Relaxed structures from a DFT study of an O vacancy near the interface of amorphous SiO2 on amorphous InGaZnO4

They can include metastable forms and reference structures, such as a clean host or a free molecule. Learned potentials proposed many of the starting structures, and made any amorphous part.

A periodic cell (Ga20In20O149Si35Zn20), relaxed in r2SCAN:
244
Lattice="11 0 0 0 11 0 0 0 26.3236" pbc="T T T"
Si 9.045 9.697 0.238
O 8.38 0.205 0.469
O 6.559 2.01 0.489
O 4.643 3.94 0.516
O 1.591 7.578 0.515
O 7.601 8.883 0.5
Zn 8.648 2.146 0.631
O 2.28 2.564 0.741
Zn 0.329 5.961 0.73
Ga 6.477 0.198 0.752
O 2.519 10.582 0.879
In 5.508 5.841 1.006
O 9.397 6.271 0.952
O 10.24 9.323 1.201
In 7.786 7.155 1.935
Ga 0.911 8.751 1.932
Zn 2.985 3.965 1.997
O 9.027 3.224 2.175
O 1.012 4.759 2.188
In 2.069 1.067 2.258
O 6.084 10.703 2.456
O 4.256 5.387 2.732
Ga 10.687 3.593 2.849
O 2.822 8.492 2.839
Zn 4.626 9.404 2.76
O 0.17 7.46 3.103
O 0.865 10.294 3.121
O 0.418 1.966 3.201
O 6 2.841 3.189
Zn 7.869 2.5 3.512
O 3.121 2.59 3.494
O 3.598 10.963 3.493
O 8.099 8.424 3.584
Ga 5.531 4.508 3.801
Zn 3.683 6.997 3.774
Zn 7.477 10.223 3.818
O 7.026 5.611 3.95
Zn 0.851 5.857 3.958
In 5.142 1.196 4.091
O 8.568 0.807 4.179
Ga 2.299 9.829 4.18
O 5.173 8.203 4.322
O 10.378 4.483 4.508
In 10.665 0.596 4.602
In 9.94 8.094 4.635
O 2.462 6.115 4.979
Zn 6.841 7.385 5.004
Ga 2.602 2.186 5.226
O 6.271 10.845 5.293
O 1.73 0.568 5.44
In 8.419 4.898 5.414
O 4.803 4.556 5.488
O 7.318 3.103 5.576
O 10.395 9.808 5.63
O 2.653 8.998 5.737
O 8.629 6.926 5.842
O 4.294 1.857 5.961
Zn 5.077 9.311 6.005
O 0.203 7.01 6.063
In 7.957 1.177 6.342
O 10.117 1.829 6.282
O 1.902 3.541 6.33
Zn 10.895 3.617 6.347
Ga 3.201 4.968 6.327
Ga 1.905 7.497 6.516
Ga 5.675 3.483 6.767
O 6.26 7.931 6.995
O 9.489 4.752 7.295
In 2.053 10.472 7.282
O 3.045 6.384 7.469
Ga 10.028 6.621 7.469
Zn 10.057 9.793 7.536
O 6.18 1.805 7.62
O 6.644 4.899 7.649
O 4.282 10.135 7.59
O 8.177 10.526 7.587
Ga 4.544 0.955 7.735
O 4.045 3.886 7.93
Ga 7.552 8.829 7.952
O 1.578 8.6 8.176
O 2.77 1.25 8.253
Zn 10.383 1.627 8.328
O 9.254 8.111 8.273
Zn 5.691 6.587 8.399
O 0.318 10.954 8.411
O 8.534 2.217 8.465
Ga 2.409 3.032 8.453
Ga 7.994 4.014 8.614
O 0.387 6.136 8.747
O 0.568 3.225 8.763
Ga 6.893 1.44 9.399
In 2.291 6.956 9.408
O 4.364 7.621 9.5
Ga 10.785 4.672 9.646
O 5.075 0.695 9.7
O 6.866 9.04 9.661
In 4.788 9.595 9.79
O 6.652 3.276 9.924
Zn 4.861 4.08 9.874
O 8.953 4.921 9.927
Zn 0.902 9.631 9.949
O 3.138 3.039 10.257
O 6.264 6.061 10.431
O 3.468 5.556 10.591
O 2.839 10.115 10.728
O 10.325 10.347 10.847
O 7.69 0.687 10.879
In 8.385 9.628 10.94
In 3.118 1.122 10.957
O 1.367 8.011 11.077
Ga 7.923 5.842 11.219
O 0.525 4.984 11.319
Ga 4.766 6.725 11.319
O 9.753 2.538 11.421
Zn 2.348 4.264 11.532
O 8.952 7.301 11.674
Ga 10.561 0.916 11.817
In 7.723 2.658 11.82
O 1.258 1.621 11.955
O 4.759 8.507 12.019
O 5.684 2.535 12.34
In 0.127 6.919 12.345
Zn 10.556 3.856 12.608
O 7.608 4.648 12.593
In 2.673 8.95 12.701
O 7.579 9.474 12.861
O 3.576 1.117 13.042
O 4.554 5.728 13.079
O 9.907 0.073 13.398
O 2.173 6.88 13.37
Si 5.081 1.543 13.514
O 2.436 4.176 13.464
Ga 5.741 9.205 13.507
O 5.912 0.143 13.6
Zn 8.501 7.888 13.568
Zn 7.892 0.212 13.745
O 10.247 5.515 13.659
O 10.398 8.41 13.694
O 1.355 10.19 13.745
In 5.938 4.22 13.888
Si 3.094 5.637 13.885
In 1.878 2.033 13.988
O 8.191 2.112 14.015
O 10.835 2.704 14.138
Si 10.821 9.911 14.135
O 6.585 7.743 14.383
O 4.043 9.227 14.466
O 5.068 2.528 14.77
Si 9.443 2.57 14.969
Si 9.734 5.472 15.191
O 8.615 6.664 15.374
O 9.059 4.048 15.528
O 6.33 5.288 15.537
O 3.375 5.678 15.479
Si 6.959 6.728 15.602
O 10.362 10.064 15.703
O 2.024 2.007 15.98
Si 4.022 9.707 16.03
O 9.705 1.586 16.222
O 10.974 5.72 16.178
O 5.346 10.622 16.188
O 7.875 10.802 16.392
O 2.71 10.519 16.481
Si 9.481 0.042 16.637
O 4.334 3.753 17.032
Si 3.541 5.136 16.999
O 6.627 7.402 17.03
O 4.206 8.477 17.048
Si 2.424 0.993 17.137
Si 6.476 0.217 17.151
O 6.277 1.812 17.326
O 2.049 4.967 17.63
Si 0.539 5.544 17.668
Si 5.226 7.511 17.84
Si 4.925 2.539 17.888
O 4.408 6.131 17.947
O 3.76 1.419 17.976
O 9.863 10.8 18.181
O 1.251 0.883 18.253
O 0.55 7.039 18.304
O 10.568 4.587 18.555
O 6.42 10.544 18.617
Si 10.885 0.703 19.072
O 10.093 2.093 19.326
O 5.689 8.1 19.286
O 5.338 3.107 19.359
O 2.595 8.189 19.595
Si 1.177 7.413 19.732
Si 10.334 3.602 19.818
Si 5.86 9.635 19.816
O 4.364 10.022 20.327
O 3.091 3.916 20.44
O 0.19 0.003 20.494
O 1.44 6.04 20.523
Si 4.687 3.861 20.612
O 0.184 8.373 20.576
O 0.63 3.565 20.768
O 9.108 4.115 20.776
O 5.154 5.409 20.764
Si 3.339 8.896 20.859
Si 1.801 4.593 21.109
O 6.815 9.82 21.093
Si 0.598 9.725 21.386
O 4.068 7.726 21.733
O 2.188 9.649 21.714
O 5.029 3.08 21.979
Si 5.021 6.443 21.994
O 6.535 6.92 22.26
Si 8.859 3.978 22.369
Si 6.809 10.409 22.612
O 6.103 0.856 22.721
O 7.578 3.056 22.657
O 1.974 4.82 22.694
O 10.855 9.777 22.81
O 8.885 8.041 22.87
Si 6.112 2.44 22.976
O 8.378 10.642 22.981
O 10.197 3.459 23.107
O 8.574 5.43 23.114
Si 7.815 6.89 23.206
O 4.438 5.631 23.302
Si 9.406 9.484 23.425
O 6.129 9.369 23.615
Si 2.986 5.156 23.895
O 5.673 2.787 24.494
Si 10.634 3.455 24.677
O 2.47 6.457 24.729
O 3.015 3.791 24.776
O 7.408 6.927 24.782
O 0.831 2.39 24.878
O 9.499 9.463 25.029
O 3.134 1.03 25.084
O 2.964 9.189 25.093
O 10.901 4.97 25.268
Si 2.359 2.448 25.446
O 9.249 3.09 25.448
In 6.038 8.487 25.402
In 8.728 5.292 25.603
Si 2.811 7.68 25.739
Si 3.387 10.598 25.857
Si 5.884 3.272 26.026
O 6.904 4.532 26.102
O 5.044 10.387 26.138
O 4.383 7.402 26.256

A periodic cell (Ga20In20O149Si35Zn20, charge +1, net moment 1 μB), relaxed in r2SCAN:
244
Lattice="11 0 0 0 11 0 0 0 26.3236" pbc="T T T"
Si 9.008 9.586 0.252
O 8.331 0.095 0.457
O 6.593 1.992 0.483
O 4.602 3.854 0.501
O 1.588 7.54 0.547
Zn 8.682 2.051 0.599
O 7.6 8.709 0.563
O 2.244 2.533 0.731
Zn 0.369 5.879 0.67
Ga 6.442 0.194 0.752
In 5.406 5.766 0.949
O 9.413 6.141 0.936
O 2.603 10.562 0.904
O 10.198 9.214 1.221
Zn 2.947 3.934 2.011
Ga 0.88 8.687 1.99
O 9.064 3.132 2.137
In 8.059 7.125 2.079
O 1.021 4.744 2.182
In 2.065 1.04 2.253
O 6.039 10.703 2.445
O 4.274 5.406 2.699
Ga 10.694 3.57 2.84
Zn 4.559 9.415 2.759
O 2.744 8.48 2.874
O 0.044 7.415 3.123
O 0.826 10.285 3.11
O 0.464 1.973 3.247
O 6.012 2.863 3.157
Zn 7.875 2.495 3.494
O 3.149 2.58 3.48
O 3.569 10.959 3.512
O 8.107 8.483 3.632
Ga 5.57 4.533 3.772
O 7.083 5.675 3.758
Zn 3.659 7.006 3.792
Zn 7.425 10.263 3.827
Zn 0.808 5.848 3.982
In 5.107 1.234 4.072
O 8.562 0.809 4.198
Ga 2.248 9.859 4.217
O 5.161 8.201 4.286
O 10.354 4.473 4.482
In 10.658 0.611 4.628
In 9.937 8.132 4.723
O 2.442 6.104 4.956
Zn 6.819 7.426 5.013
Ga 2.588 2.202 5.218
O 6.219 10.875 5.277
O 1.74 0.571 5.438
In 8.425 4.922 5.393
O 7.313 3.155 5.529
O 4.849 4.647 5.458
O 2.663 8.994 5.742
O 10.521 9.815 5.677
O 8.575 6.93 5.814
O 4.299 1.925 5.943
Zn 5.04 9.33 5.994
O 0.185 6.984 6.083
O 10.113 1.85 6.289
O 1.895 3.568 6.296
Ga 3.209 4.989 6.312
In 7.953 1.226 6.355
Zn 10.896 3.634 6.374
Ga 1.881 7.516 6.537
Ga 5.661 3.52 6.752
O 6.238 7.96 6.981
O 9.483 4.772 7.28
In 2.048 10.484 7.298
O 3.029 6.4 7.458
Ga 10.046 6.607 7.528
O 8.2 10.514 7.5
O 6.179 1.839 7.601
O 6.645 4.922 7.635
Zn 10.073 9.803 7.577
O 4.269 10.164 7.583
Ga 4.541 0.984 7.718
O 4.037 3.922 7.897
Ga 7.543 8.851 7.935
O 2.766 1.287 8.207
O 9.241 8.111 8.247
O 1.549 8.609 8.174
Zn 10.373 1.641 8.349
Ga 2.408 3.058 8.446
Zn 5.694 6.612 8.405
O 0.326 10.981 8.434
O 8.521 2.236 8.451
Ga 7.983 4.037 8.617
O 0.562 3.248 8.739
O 0.396 6.135 8.778
Ga 6.864 1.478 9.409
In 2.297 6.978 9.416
O 4.361 7.648 9.492
O 6.87 9.092 9.641
O 5.062 0.729 9.68
Ga 10.788 4.666 9.68
In 4.787 9.622 9.796
O 6.643 3.31 9.918
Zn 4.856 4.111 9.88
O 8.955 4.95 9.913
Zn 0.904 9.662 9.984
O 3.135 3.059 10.239
O 6.272 6.099 10.423
O 3.482 5.571 10.586
O 2.838 10.144 10.721
O 10.312 10.38 10.847
O 7.68 0.716 10.866
In 3.111 1.151 10.972
In 8.373 9.66 10.958
O 1.372 8.03 11.082
Ga 7.927 5.863 11.221
O 0.535 4.994 11.336
Ga 4.773 6.746 11.326
O 9.754 2.566 11.413
Zn 2.361 4.281 11.539
O 8.953 7.325 11.672
Ga 10.558 0.943 11.829
In 7.724 2.667 11.839
O 1.255 1.653 11.96
O 4.762 8.534 12.012
O 5.679 2.547 12.332
In 0.13 6.937 12.356
Zn 10.559 3.872 12.625
O 7.602 4.664 12.585
In 2.676 8.965 12.714
O 7.58 9.497 12.875
O 3.573 1.134 13.048
O 4.556 5.749 13.076
O 9.9 0.093 13.401
O 2.175 6.893 13.371
Si 5.081 1.561 13.514
O 2.445 4.189 13.467
Ga 5.741 9.222 13.515
O 5.909 0.161 13.604
Zn 8.503 7.905 13.574
O 10.239 5.535 13.66
O 10.401 8.432 13.694
O 1.352 10.217 13.733
Zn 7.887 0.222 13.8
In 5.938 4.24 13.893
Si 3.098 5.652 13.889
In 1.877 2.048 14.005
O 8.189 2.13 14.021
O 10.831 2.715 14.145
Si 10.821 9.933 14.135
O 6.584 7.756 14.382
O 4.04 9.232 14.465
O 5.068 2.549 14.767
Si 9.44 2.588 14.981
Si 9.733 5.492 15.196
O 8.616 6.686 15.379
O 9.058 4.068 15.532
O 6.333 5.304 15.541
O 3.384 5.687 15.48
Si 6.959 6.746 15.607
O 10.368 10.085 15.703
O 2 2.007 15.998
Si 4.015 9.708 16.033
O 9.695 1.601 16.232
O 10.98 5.736 16.175
O 5.344 10.619 16.186
O 7.873 10.81 16.376
O 2.703 10.521 16.475
Si 9.479 0.054 16.64
O 4.336 3.755 17.035
Si 3.546 5.14 17
O 6.623 7.421 17.032
Si 6.474 0.217 17.148
Si 2.412 0.987 17.147
O 4.197 8.48 17.051
O 6.272 1.811 17.322
O 2.053 4.967 17.626
Si 0.545 5.546 17.663
Si 5.221 7.518 17.843
Si 4.92 2.534 17.885
O 3.754 1.415 17.974
O 4.41 6.134 17.95
O 9.85 10.801 18.184
O 1.25 0.858 18.274
O 0.554 7.036 18.313
O 10.57 4.581 18.541
O 6.419 10.543 18.614
Si 10.878 0.686 19.085
O 10.097 2.084 19.338
O 5.679 8.105 19.293
O 5.329 3.089 19.363
O 2.596 8.213 19.595
Si 1.194 7.407 19.733
Si 10.33 3.602 19.803
Si 5.858 9.64 19.816
O 4.37 10.03 20.351
O 3.076 3.841 20.488
O 1.506 6.031 20.504
O 0.161 10.972 20.509
Si 4.674 3.829 20.619
O 0.193 8.338 20.603
O 0.608 3.584 20.775
O 9.098 4.119 20.758
O 5.099 5.39 20.757
Si 3.335 8.905 20.867
Si 1.8 4.582 21.114
O 6.822 9.83 21.092
Si 0.59 9.701 21.401
O 4.057 7.724 21.741
O 2.182 9.65 21.73
O 5.054 3.062 21.987
Si 4.992 6.428 21.983
O 6.521 6.872 22.238
Si 8.862 3.941 22.343
O 7.608 2.985 22.627
Si 6.806 10.382 22.62
O 1.947 4.836 22.705
O 6.093 0.822 22.789
O 10.844 9.731 22.832
O 8.869 7.987 22.864
Si 6.135 2.415 22.974
O 8.371 10.598 23.015
O 10.2 3.429 23.088
O 8.547 5.373 23.133
Si 7.791 6.844 23.19
O 4.425 5.619 23.306
Si 9.393 9.426 23.431
O 6.124 9.307 23.591
Si 2.98 5.125 23.895
O 5.741 2.832 24.495
Si 10.622 3.408 24.655
O 3.002 3.742 24.753
O 2.497 6.398 24.801
O 7.376 6.868 24.772
O 0.811 2.34 24.874
O 9.451 9.355 25.042
O 3.131 0.997 25.077
O 2.977 9.145 25.116
O 10.891 4.923 25.252
Si 2.342 2.409 25.436
O 9.219 3.057 25.421
In 6.061 8.469 25.391
In 8.704 5.241 25.555
Si 2.812 7.65 25.779
Si 3.408 10.572 25.849
Si 5.888 3.245 26.044
O 5.073 10.367 26.091
O 6.878 4.551 26.225
O 4.406 7.398 26.311

A periodic cell (Ga20In20O149Si35Zn20, charge -1, net moment 1 μB), relaxed in r2SCAN:
244
Lattice="11 0 0 0 11 0 0 0 26.3236" pbc="T T T"
Si 9.042 9.685 0.245
O 8.374 0.194 0.461
O 6.564 2.008 0.473
O 4.642 3.933 0.5
O 1.589 7.578 0.505
O 7.607 8.864 0.511
Zn 8.654 2.132 0.645
O 2.279 2.565 0.735
Ga 6.472 0.202 0.754
Zn 0.32 5.977 0.761
O 2.515 10.587 0.869
In 5.496 5.832 1
O 9.389 6.273 0.961
O 10.254 9.326 1.189
Ga 0.92 8.749 1.942
Zn 2.959 3.971 2.012
In 7.769 7.127 1.964
O 9.008 3.243 2.165
O 1.004 4.757 2.184
In 2.061 1.067 2.259
O 6.082 10.7 2.451
O 4.242 5.385 2.721
Ga 10.673 3.592 2.846
O 2.807 8.497 2.835
Zn 4.622 9.404 2.767
O 0.161 7.448 3.091
O 0.861 10.294 3.121
O 0.385 1.951 3.163
O 5.987 2.848 3.173
Zn 7.858 2.507 3.515
O 3.096 2.595 3.494
O 3.595 10.97 3.483
O 8.093 8.421 3.583
Ga 5.524 4.513 3.796
Zn 3.672 6.999 3.769
Zn 7.47 10.221 3.821
O 7.021 5.622 3.932
Zn 0.838 5.854 3.976
In 5.142 1.201 4.096
O 8.558 0.808 4.171
Ga 2.296 9.843 4.186
O 5.166 8.198 4.306
O 10.377 4.48 4.505
In 10.655 0.598 4.599
In 9.937 8.095 4.633
O 2.46 6.117 4.977
Zn 6.834 7.389 5.012
Ga 2.596 2.192 5.233
O 6.26 10.838 5.292
O 1.727 0.569 5.433
In 8.416 4.899 5.409
O 4.802 4.564 5.485
O 7.309 3.105 5.567
O 10.406 9.805 5.631
O 2.666 9 5.735
O 8.626 6.925 5.844
O 4.289 1.863 5.962
Zn 5.06 9.309 6.001
O 0.203 7.006 6.062
In 7.951 1.175 6.34
O 10.111 1.828 6.282
O 1.898 3.546 6.338
Ga 3.199 4.972 6.328
Zn 10.889 3.617 6.35
Ga 1.905 7.502 6.517
Ga 5.673 3.486 6.765
O 6.246 7.929 6.982
O 9.483 4.751 7.3
In 2.046 10.478 7.283
O 3.049 6.39 7.468
Ga 10.023 6.622 7.471
Zn 10.05 9.793 7.536
O 6.18 1.806 7.62
O 6.642 4.9 7.649
O 4.276 10.139 7.595
O 8.17 10.525 7.592
Ga 4.542 0.96 7.738
O 4.046 3.892 7.931
Ga 7.543 8.823 7.939
O 1.577 8.6 8.175
O 2.768 1.256 8.259
Zn 10.382 1.628 8.329
O 9.246 8.111 8.279
Zn 5.671 6.582 8.384
O 0.313 10.953 8.416
O 8.531 2.215 8.474
Ga 2.406 3.04 8.458
Ga 7.995 4.016 8.61
O 0.564 3.222 8.775
O 0.379 6.139 8.755
Ga 6.896 1.435 9.401
In 2.285 6.953 9.409
O 4.359 7.617 9.505
O 5.077 0.701 9.706
Ga 10.781 4.671 9.651
O 6.854 9.031 9.65
In 4.781 9.597 9.776
O 6.651 3.275 9.928
Zn 4.862 4.092 9.869
O 8.948 4.912 9.94
Zn 0.906 9.632 9.946
O 3.142 3.044 10.264
O 6.257 6.053 10.44
O 3.46 5.561 10.607
O 2.838 10.115 10.736
O 7.693 0.688 10.896
In 8.388 9.617 10.905
O 10.33 10.338 10.857
In 3.126 1.124 10.956
O 1.363 8.011 11.085
Ga 7.918 5.843 11.22
O 0.52 4.982 11.328
Ga 4.761 6.73 11.316
O 9.756 2.536 11.434
Zn 2.343 4.262 11.536
O 8.956 7.297 11.677
Ga 10.566 0.912 11.809
In 7.723 2.679 11.806
O 1.261 1.62 11.965
O 4.754 8.504 12.031
In 0.119 6.917 12.344
O 5.69 2.536 12.356
Zn 10.561 3.851 12.617
O 7.607 4.657 12.607
In 2.667 8.949 12.695
O 7.569 9.471 12.83
O 3.58 1.117 13.052
O 4.549 5.731 13.096
O 9.916 0.078 13.404
O 2.162 6.879 13.386
Si 5.084 1.545 13.526
O 2.432 4.175 13.475
Ga 5.742 9.209 13.503
O 5.915 0.145 13.618
Zn 7.898 0.228 13.649
Zn 8.496 7.899 13.557
O 10.242 5.511 13.668
O 10.391 8.409 13.705
O 1.357 10.183 13.767
In 5.932 4.224 13.886
Si 3.087 5.638 13.892
In 1.878 2.03 13.99
O 8.191 2.112 14.017
Si 10.82 9.909 14.141
O 10.837 2.706 14.159
O 6.603 7.763 14.401
O 4.047 9.227 14.476
O 5.068 2.53 14.784
Si 9.438 2.564 14.975
Si 9.729 5.464 15.195
O 8.618 6.657 15.397
O 9.054 4.041 15.541
O 6.321 5.298 15.539
O 3.363 5.68 15.49
Si 6.965 6.731 15.609
O 10.358 10.06 15.711
O 2.027 2.001 15.987
Si 4.023 9.704 16.036
O 9.693 1.58 16.233
O 10.976 5.708 16.181
O 5.343 10.622 16.21
O 7.875 10.782 16.441
O 2.712 10.512 16.5
Si 9.478 0.034 16.647
O 4.332 3.754 17.038
Si 3.538 5.137 17.004
O 6.629 7.397 17.043
Si 2.43 0.991 17.143
O 4.204 8.472 17.055
Si 6.476 0.215 17.169
O 6.283 1.813 17.334
O 2.049 4.967 17.646
Si 0.537 5.539 17.669
Si 5.225 7.507 17.845
Si 4.929 2.54 17.887
O 3.766 1.419 17.982
O 4.405 6.128 17.958
O 9.882 10.79 18.189
O 1.264 0.887 18.27
O 0.541 7.037 18.304
O 10.566 4.584 18.559
O 6.402 10.557 18.643
Si 10.894 0.7 19.078
O 10.095 2.087 19.328
O 5.682 8.098 19.292
O 5.341 3.11 19.358
O 2.586 8.184 19.6
Si 1.165 7.413 19.732
Si 10.334 3.596 19.819
Si 5.851 9.63 19.829
O 4.355 10.014 20.344
O 3.091 3.933 20.428
O 0.197 0.006 20.505
O 1.42 6.041 20.527
Si 4.686 3.861 20.61
O 0.173 8.378 20.572
O 0.633 3.56 20.767
O 9.105 4.104 20.771
O 5.167 5.403 20.77
Si 3.331 8.884 20.867
Si 1.798 4.595 21.106
O 6.809 9.801 21.104
Si 0.593 9.722 21.392
O 4.059 7.71 21.735
O 2.181 9.634 21.724
O 5.013 3.066 21.971
Si 5.023 6.436 22.001
O 6.53 6.926 22.267
Si 8.85 3.973 22.366
O 7.563 3.054 22.645
Si 6.808 10.4 22.62
O 6.1 0.847 22.706
O 1.975 4.82 22.688
O 10.851 9.773 22.815
O 8.884 8.039 22.859
Si 6.101 2.43 22.968
O 8.379 10.64 22.977
O 10.185 3.449 23.105
O 8.57 5.428 23.092
Si 7.817 6.886 23.207
O 4.439 5.619 23.302
Si 9.4 9.478 23.428
O 6.136 9.366 23.631
Si 2.982 5.156 23.895
O 5.659 2.769 24.484
Si 10.626 3.449 24.678
O 2.464 6.466 24.71
O 3.008 3.791 24.77
O 7.42 6.925 24.781
O 0.83 2.39 24.866
O 9.486 9.45 25.029
O 3.13 1.031 25.073
O 2.959 9.192 25.082
O 10.888 4.965 25.265
Si 2.356 2.447 25.445
O 9.246 3.072 25.448
In 6.047 8.48 25.423
In 8.728 5.283 25.624
Si 2.805 7.684 25.73
Si 3.385 10.599 25.852
Si 5.881 3.266 26.013
O 6.895 4.528 26.059
O 5.042 10.389 26.127
O 4.376 7.399 26.239

A periodic cell (Ga20In20O149Si35Zn20), relaxed in r2SCAN:
244
Lattice="11 0 0 0 11 0 0 0 26.3236" pbc="T T T"
O 7.508 9.761 0.181
Si 9.221 9.956 0.198
O 6.72 1.881 0.41
O 1.578 7.5 0.544
Zn 8.826 2.158 0.646
O 4.74 3.853 0.584
Zn 0.455 5.791 0.645
Ga 6.311 0.138 0.736
O 9.492 0.43 0.671
O 2.28 2.517 0.689
O 2.226 10.519 0.783
O 9.538 6.037 0.961
In 5.718 5.901 1.073
O 9.873 8.868 1.221
In 8.27 7.423 1.796
Zn 3.102 3.9 1.931
Ga 0.857 8.625 1.964
In 1.954 1.029 2.187
O 9.033 3.261 2.211
O 1.081 4.701 2.199
O 6.031 10.717 2.478
O 4.347 5.408 2.681
O 2.732 8.446 2.845
Zn 4.574 9.368 2.767
Ga 10.7 3.595 2.865
O 0.054 7.388 3.135
O 0.732 10.21 3.077
O 5.994 2.804 3.172
O 0.428 1.966 3.263
O 3.131 2.547 3.44
O 3.5 10.931 3.376
Zn 7.858 2.469 3.481
O 8.106 8.462 3.628
Zn 3.667 6.96 3.744
Ga 5.543 4.471 3.803
O 7.013 5.582 3.943
Zn 7.412 10.231 3.855
In 5.048 1.177 4.04
Zn 0.844 5.827 3.957
O 8.53 0.795 4.212
Ga 2.211 9.827 4.151
O 5.141 8.187 4.286
O 10.387 4.475 4.526
In 10.616 0.582 4.614
In 9.929 8.104 4.717
Zn 6.825 7.36 4.922
O 2.453 6.105 4.966
Ga 2.55 2.182 5.167
O 6.18 10.845 5.279
O 1.706 0.54 5.383
In 8.419 4.894 5.382
O 4.767 4.528 5.468
O 7.291 3.118 5.583
O 2.63 8.996 5.705
O 10.492 9.797 5.682
O 4.231 1.829 5.922
O 8.596 6.917 5.851
Zn 5.035 9.287 5.989
O 0.191 6.982 6.089
In 7.917 1.198 6.349
O 10.092 1.821 6.293
O 1.872 3.527 6.293
Ga 3.173 4.951 6.318
Zn 10.871 3.608 6.364
Ga 1.895 7.497 6.51
Ga 5.659 3.494 6.758
O 6.223 7.92 6.964
In 2.004 10.466 7.249
O 9.451 4.745 7.296
O 3.025 6.373 7.46
Ga 10.006 6.604 7.49
O 8.166 10.493 7.505
O 6.131 1.807 7.607
Zn 10.038 9.784 7.571
O 4.245 10.124 7.58
Ga 4.498 0.948 7.678
O 6.6 4.903 7.664
O 4.007 3.873 7.908
Ga 7.521 8.815 7.911
O 2.732 1.237 8.221
O 1.564 8.598 8.168
Zn 10.342 1.619 8.335
O 9.22 8.099 8.277
Ga 2.379 3.014 8.44
Zn 5.666 6.594 8.386
O 0.299 10.956 8.428
O 8.486 2.21 8.457
Ga 7.969 4.02 8.604
O 0.538 3.222 8.74
O 0.365 6.13 8.764
Ga 6.827 1.458 9.403
In 2.275 6.953 9.402
O 4.344 7.623 9.498
O 6.842 9.073 9.621
O 5.031 0.705 9.688
Ga 10.769 4.659 9.656
Zn 4.826 4.088 9.848
In 4.758 9.602 9.758
O 6.617 3.291 9.919
O 8.937 4.904 9.93
Zn 0.901 9.64 9.959
O 3.106 3.035 10.241
O 6.272 6.1 10.427
O 3.474 5.551 10.583
O 2.826 10.117 10.734
O 7.662 0.701 10.861
In 8.36 9.643 10.908
O 10.308 10.347 10.851
In 3.121 1.124 10.96
O 1.365 8.009 11.076
Ga 7.921 5.853 11.215
O 0.52 4.979 11.321
Ga 4.766 6.734 11.315
O 9.752 2.533 11.417
Zn 2.346 4.268 11.528
O 8.957 7.307 11.666
Ga 10.561 0.913 11.822
In 7.72 2.671 11.805
O 1.258 1.615 11.958
O 4.751 8.513 12.026
O 5.689 2.538 12.343
In 0.123 6.924 12.345
Zn 10.546 3.859 12.61
O 7.61 4.655 12.586
In 2.676 8.951 12.71
O 7.572 9.488 12.833
O 3.585 1.127 13.044
O 4.561 5.738 13.075
O 9.911 0.077 13.409
O 2.177 6.885 13.375
Si 5.089 1.554 13.521
O 2.445 4.186 13.459
Ga 5.742 9.216 13.507
O 5.917 0.153 13.618
Zn 8.5 7.909 13.551
Zn 7.896 0.226 13.72
O 10.244 5.522 13.656
O 10.396 8.414 13.702
O 1.357 10.186 13.753
In 5.948 4.232 13.889
Si 3.104 5.644 13.885
In 1.885 2.05 13.98
O 8.197 2.124 14.01
O 10.84 2.711 14.137
Si 10.823 9.912 14.146
O 6.608 7.764 14.382
O 4.056 9.242 14.487
O 5.08 2.543 14.774
Si 9.447 2.579 14.968
Si 9.743 5.484 15.192
O 8.629 6.676 15.388
O 9.071 4.058 15.531
O 6.339 5.311 15.534
O 3.398 5.68 15.478
Si 6.974 6.747 15.605
O 10.369 10.07 15.715
O 2.083 2.055 15.963
Si 4.036 9.733 16.048
O 9.712 1.595 16.22
O 10.997 5.734 16.165
O 5.361 10.645 16.216
O 7.889 10.807 16.43
O 2.725 10.556 16.49
Si 9.493 0.054 16.65
Si 3.569 5.151 17.003
O 6.634 7.428 17.028
Si 2.451 1.04 17.129
O 4.378 3.778 17.056
O 4.215 8.511 17.078
Si 6.493 0.23 17.184
O 6.301 1.827 17.358
O 2.074 4.975 17.626
Si 0.569 5.563 17.653
Si 4.952 2.56 17.916
Si 5.242 7.537 17.853
O 3.777 1.449 17.992
O 4.423 6.156 17.955
O 1.252 0.972 18.217
O 9.892 10.837 18.194
O 0.596 7.057 18.29
O 10.59 4.62 18.544
O 6.431 10.564 18.655
Si 10.908 0.766 19.062
O 10.09 2.14 19.341
O 5.721 8.111 19.302
O 5.356 3.118 19.395
O 2.63 8.179 19.615
Si 1.188 7.444 19.728
Si 10.356 3.652 19.817
Si 5.89 9.641 19.851
O 3.13 4.041 20.427
O 4.394 10.012 20.376
O 0.273 0.075 20.472
O 0.19 8.445 20.515
Si 4.716 3.893 20.64
O 1.387 6.092 20.577
O 0.669 3.594 20.746
O 9.138 4.21 20.767
O 5.267 5.412 20.82
Si 3.363 8.882 20.888
Si 1.813 4.642 21.116
O 6.848 9.829 21.132
Si 0.624 9.774 21.349
O 2.201 9.638 21.725
O 4.084 7.701 21.757
O 4.988 3.087 22.014
Si 5.061 6.444 22.044
Si 8.858 4.025 22.349
O 6.552 6.964 22.368
O 7.558 3.118 22.589
O 6.127 0.89 22.721
O 2.002 4.816 22.708
O 10.843 9.854 22.744
Si 6.787 10.419 22.654
O 8.932 8.063 22.932
Si 6.121 2.471 22.977
O 10.195 3.458 23.047
O 8.336 10.623 23.114
O 8.576 5.449 23.183
O 4.467 5.613 23.332
Si 7.849 6.935 23.288
Si 9.456 9.519 23.459
O 6.007 9.414 23.622
Si 3.026 5.092 23.914
O 5.758 2.82 24.517
Si 10.654 3.425 24.609
O 3.067 3.699 24.748
O 0.831 2.344 24.799
O 2.512 6.34 24.823
O 7.474 7.017 24.88
O 3.063 0.938 25.032
O 9.714 9.506 25.044
O 2.895 9.081 25.083
O 10.985 4.92 25.194
Si 2.345 2.38 25.395
O 9.251 3.108 25.379
In 6.006 8.551 25.421
In 8.779 5.241 25.582
Si 2.825 7.599 25.79
Si 3.211 10.517 25.841
Si 5.973 3.221 26.076
O 6.971 4.51 26.207
O 4.831 10.339 26.236
O 4.41 7.386 26.314
